Relaxed crystal structures

In3TaF6 (P-31m), relaxed in r2SCAN+rVV10:
{"group": "P-31m", "cell": {"a": 5.451, "c": 7.49}, "sites": [["Ta", "1a", 0, 0, 0], ["In", "1b", 0, 0, 0.5], ["In", "2d", "1/3", "2/3", 0.5], ["F", "6k", 0.2827, 0, 0.1508]]}

In9Ta4F24 (P-1), relaxed in r2SCAN+rVV10:
{"group": "P-1", "cell": {"a": 5.003, "b": 4.951, "c": 25.938, "alpha": 88.31, "beta": 90.63, "gamma": 95.85}, "sites": [["In", "1a", 0, 0, 0], ["In", "2i", 0.8947, 0.8482, 0.1921], ["In", "2i", 0.845, 0.7156, 0.3894], ["In", "2i", 0.0693, 0.2168, 0.4503], ["In", "2i", 0.3932, 0.7418, 0.4728], ["Ta", "2i", 0.447, 0.4241, 0.0961], ["Ta", "2i", 0.3394, 0.2717, 0.2876], ["F", "2i", 0.7783, 0.6345, 0.0803], ["F", "2i", 0.1157, 0.2134, 0.1118], ["F", "2i", 0.3432, 0.7192, 0.1343], ["F", "2i", 0.5504, 0.129, 0.0578], ["F", "2i", 0.6094, 0.2907, 0.1573], ["F", "2i", 0.2844, 0.5575, 0.0348], ["F", "2i", 0.6704, 0.4822, 0.2734], ["F", "2i", 0.0056, 0.0594, 0.303], ["F", "2i", 0.2245, 0.5646, 0.3254], ["F", "2i", 0.4427, -0.0232, 0.2494], ["F", "2i", 0.4853, 0.1329, 0.3499], ["F", "2i", 0.176, 0.4035, 0.2262]]}

In9Ta4F24 (P-3), no spin, relaxed in r2SCAN+rVV10:
{"group": "P-3", "cell": {"a": 5.444, "c": 26.681}, "sites": [["In", "1a", 0, 0, 0], ["In", "2d", "2/3", "1/3", 0.1937], ["In", "6g", 0.6654, 0.0001, 0.444], ["Ta", "2d", "1/3", "2/3", 0.0982], ["Ta", "2c", 0, 0, 0.3025], ["F", "6g", 0.0142, 0.5769, 0.0566], ["F", "6g", 0.6539, 0.7701, 0.1401], ["F", "6g", 0.7089, 0.9908, 0.2613], ["F", "6g", 0.2872, 0.0091, 0.3449]]}

In2Ga3Se3 (P-3), relaxed in r2SCAN+rVV10:
{"group": "P-3", "cell": {"a": 6.454, "c": 22.863}, "sites": [["Se", "6g", 0.3333, 0, 0.0725], ["Ga", "6g", 0.6666, -0.0001, 0.1237], ["Ga", "6g", 0.6667, 0, 0.23], ["Se", "6g", 0.3333, 0.0001, 0.2815], ["In", "2d", "1/3", "2/3", 0.4369], ["In", "6g", 0.3334, 0.1769, 0.4379]]}

In7Ta4F24 (P-1), relaxed in r2SCAN+rVV10:
{"group": "P-1", "cell": {"a": 4.892, "b": 4.936, "c": 24.636, "alpha": 88.47, "beta": 90.19, "gamma": 99.58}, "sites": [["In", "1a", 0, 0, 0], ["In", "2i", 0.8912, 0.8651, 0.2084], ["In", "2i", 0.8142, 0.9779, 0.4464], ["In", "2i", 0.2612, 0.5732, 0.4636], ["Ta", "2i", 0.4469, 0.4323, 0.1041], ["Ta", "2i", 0.3475, 0.2959, 0.3113], ["F", "2i", 0.7958, 0.6562, 0.0887], ["F", "2i", 0.0979, 0.2084, 0.1193], ["F", "2i", 0.3456, 0.7231, 0.145], ["F", "2i", 0.5487, 0.141, 0.0634], ["F", "2i", 0.6005, 0.3009, 0.1691], ["F", "2i", 0.2932, 0.5643, 0.0392], ["F", "2i", 0.6931, 0.5158, 0.2939], ["F", "2i", 0.0044, 0.0717, 0.3311], ["F", "2i", 0.2471, 0.5807, 0.3541], ["F", "2i", 0.4398, 0.9983, 0.2711], ["F", "2i", 0.5092, 0.1628, 0.376], ["F", "2i", 0.1829, 0.4219, 0.2474]]}

In7Ta4F24 (P-1), no spin, relaxed in r2SCAN+rVV10:
{"group": "P-1", "cell": {"a": 4.984, "b": 4.909, "c": 24.649, "alpha": 90.51, "beta": 96.71, "gamma": 97.8}, "sites": [["In", "1a", 0, 0, 0], ["In", "2i", 1.0171, 0.9, 0.2067], ["In", "2i", 0.1044, 0.2661, 0.4724], ["In", "2i", 0.4191, 0.8086, 0.4422], ["Ta", "2i", 0.5077, 0.4528, 0.1032], ["Ta", "2i", 0.5249, 0.3575, 0.3086], ["F", "2i", 0.8364, 0.6668, 0.0871], ["F", "2i", 0.1793, 0.2389, 0.1193], ["F", "2i", 0.4301, 0.758, 0.1442], ["F", "2i", 0.5851, 0.1479, 0.0621], ["F", "2i", 0.7038, 0.337, 0.1682], ["F", "2i", 0.312, 0.5701, 0.0383], ["F", "2i", 0.8522, 0.5717, 0.2934], ["F", "2i", 0.1966, 0.1481, 0.3252], ["F", "2i", 0.4371, 0.666, 0.3497], ["F", "2i", 0.5993, 0.0532, 0.2677], ["F", "2i", 0.704, 0.2389, 0.3752], ["F", "2i", 0.3279, 0.4791, 0.2443]]}

In9Ta4F24 (P-1), no spin, relaxed in r2SCAN+rVV10:
{"group": "P-1", "cell": {"a": 4.911, "b": 4.918, "c": 26.875, "alpha": 87.02, "beta": 93.15, "gamma": 98.46}, "sites": [["In", "1a", 0, 0, 0], ["In", "2i", 0.94, 0.8392, 0.1905], ["In", "2i", 0.9609, 1, 0.4165], ["In", "2i", 0.4549, 0.5126, 0.4213], ["In", "1f", 0.5, 0, 0.5], ["In", "1g", 0, 0.5, 0.5], ["Ta", "2i", 0.4711, 0.4205, 0.0951], ["Ta", "2i", 0.4203, 0.2605, 0.2843], ["F", "2i", 0.8122, 0.6427, 0.0809], ["F", "2i", 0.1301, 0.1984, 0.1092], ["F", "2i", 0.378, 0.7097, 0.1327], ["F", "2i", 0.5649, 0.1311, 0.0578], ["F", "2i", 0.6418, 0.2818, 0.1548], ["F", "2i", 0.3004, 0.5601, 0.0356], ["F", "2i", 0.759, 0.4782, 0.2688], ["F", "2i", 0.084, 0.0395, 0.3013], ["F", "2i", 0.3295, 0.5429, 0.3244], ["F", "2i", 0.506, -0.0345, 0.2476], ["F", "2i", 0.5924, 0.1203, 0.3445], ["F", "2i", 0.2424, 0.4, 0.2259]]}

In11Ta4F24 (P-1), relaxed in r2SCAN+rVV10:
{"group": "P-1", "cell": {"a": 5.14, "b": 5.064, "c": 27.017, "alpha": 90.98, "beta": 87.37, "gamma": 94.54}, "sites": [["In", "1a", 0, 0, 0], ["In", "2i", 0.8359, 0.8959, 0.1798], ["In", "2i", 0.8409, -0.0995, 0.3721], ["In", "2i", 0.31, 0.6708, 0.4187], ["In", "2i", 0.2595, 0.1508, 0.4876], ["In", "2i", 0.78, 0.3689, 0.4412], ["Ta", "2i", 0.4192, 0.4438, 0.0898], ["Ta", "2i", 0.2542, 0.3378, 0.2683], ["F", "2i", 0.7421, 0.6434, 0.074], ["F", "2i", 0.0964, 0.2423, 0.1052], ["F", "2i", 0.3061, 0.7424, 0.1264], ["F", "2i", 0.5339, 0.1448, 0.0534], ["F", "2i", 0.5676, 0.3246, 0.1482], ["F", "2i", 0.2698, 0.5616, 0.0316], ["F", "2i", 0.5752, 0.5351, 0.2541], ["F", "2i", 0.9275, 0.1323, 0.2842], ["F", "2i", 0.1166, 0.6355, 0.3015], ["F", "2i", 0.3702, 1.0345, 0.2337], ["F", "2i", 0.3697, 0.222, 0.3297], ["F", "2i", 0.1012, 0.4382, 0.2091]]}

In4Ga3Se3 (P-3), no spin, relaxed in r2SCAN+rVV10:
{"group": "P-3", "cell": {"a": 6.519, "c": 27.583}, "sites": [["Se", "6g", 0.3333, 0.0001, 0.0596], ["Ga", "6g", 0.6666, -0.0001, 0.1014], ["Ga", "6g", 0.6665, -0.0001, 0.1896], ["Se", "6g", 0.3334, 0.0001, 0.2319], ["In", "2c", 0, 0, 0.3527], ["In", "6g", 0.5049, -0.0003, 0.3537], ["In", "2d", "1/3", "2/3", 0.4527], ["In", "6g", 0.333, 0.1655, 0.4523]]}

In3TaF6 (P-1), relaxed in r2SCAN:
{"group": "P-1", "cell": {"a": 5.248, "b": 5.268, "c": 27.97, "alpha": 93.09, "beta": 92.22, "gamma": 93.1}, "sites": [["In", "1a", 0, 0, 0], ["In", "2i", 0.8911, 0.9699, 0.1764], ["In", "2i", 0.0281, 1.0295, 0.3666], ["In", "2i", 0.525, 0.7667, 0.4047], ["In", "2i", 0.018, 0.5162, 0.4334], ["In", "2i", 0.5116, 0.2646, 0.4663], ["In", "1b", 0, 0, 0.5], ["Ta", "2i", 0.4635, 0.4656, 0.0874], ["Ta", "2i", 0.38, 0.4099, 0.2619], ["F", "2i", 0.7662, 0.6524, 0.0711], ["F", "2i", 0.1605, 0.2734, 0.1023], ["F", "2i", 0.3772, 0.7565, 0.1255], ["F", "2i", 0.5643, 0.1727, 0.051], ["F", "2i", 0.6408, 0.3482, 0.1427], ["F", "2i", 0.2819, 0.576, 0.0328], ["F", "2i", 0.6736, 0.601, 0.2447], ["F", "2i", 0.0828, 0.2075, 0.2799], ["F", "2i", 0.2534, 0.7023, 0.2939], ["F", "2i", 0.5015, 0.1105, 0.2305], ["F", "2i", 0.5384, 0.3253, 0.3213], ["F", "2i", 0.1885, 0.4709, 0.2051]]}

In4Ga3Se3 (P-3), relaxed in r2SCAN+rVV10:
{"group": "P-3", "cell": {"a": 6.52, "c": 27.582}, "sites": [["Se", "6g", 0.3333, 0.0001, 0.0596], ["Ga", "6g", 0.6666, -0.0001, 0.1014], ["Ga", "6g", 0.6665, -0.0001, 0.1896], ["Se", "6g", 0.3334, 0.0001, 0.2319], ["In", "2c", 0, 0, 0.3527], ["In", "6g", 0.5048, -0.0003, 0.3537], ["In", "2d", "1/3", "2/3", 0.4527], ["In", "6g", 0.3331, 0.1656, 0.4522]]}

In7Ta4F24 (P-1), relaxed in r2SCAN:
{"group": "P-1", "cell": {"a": 4.998, "b": 4.996, "c": 25.001, "alpha": 87.11, "beta": 90.33, "gamma": 98.4}, "sites": [["In", "1a", 0, 0, 0], ["In", "2i", 0.8924, 0.8387, 0.2079], ["In", "2i", 0.7854, 0.9752, 0.453], ["In", "2i", 0.2504, 0.5546, 0.4599], ["Ta", "2i", 0.4481, 0.4206, 0.1038], ["Ta", "2i", 0.3518, 0.2599, 0.3104], ["F", "2i", 0.7835, 0.6444, 0.0877], ["F", "2i", 0.1128, 0.1967, 0.1198], ["F", "2i", 0.345, 0.7005, 0.1449], ["F", "2i", 0.5518, 0.1402, 0.0628], ["F", "2i", 0.6073, 0.2823, 0.1671], ["F", "2i", 0.289, 0.5598, 0.0406], ["F", "2i", 0.6852, 0.4792, 0.2925], ["F", "2i", 0.0204, 0.0386, 0.329], ["F", "2i", 0.2536, 0.5331, 0.3545], ["F", "2i", 0.4463, 0.975, 0.2696], ["F", "2i", 0.5161, 0.1147, 0.3734], ["F", "2i", 0.1864, 0.4008, 0.2486]]}
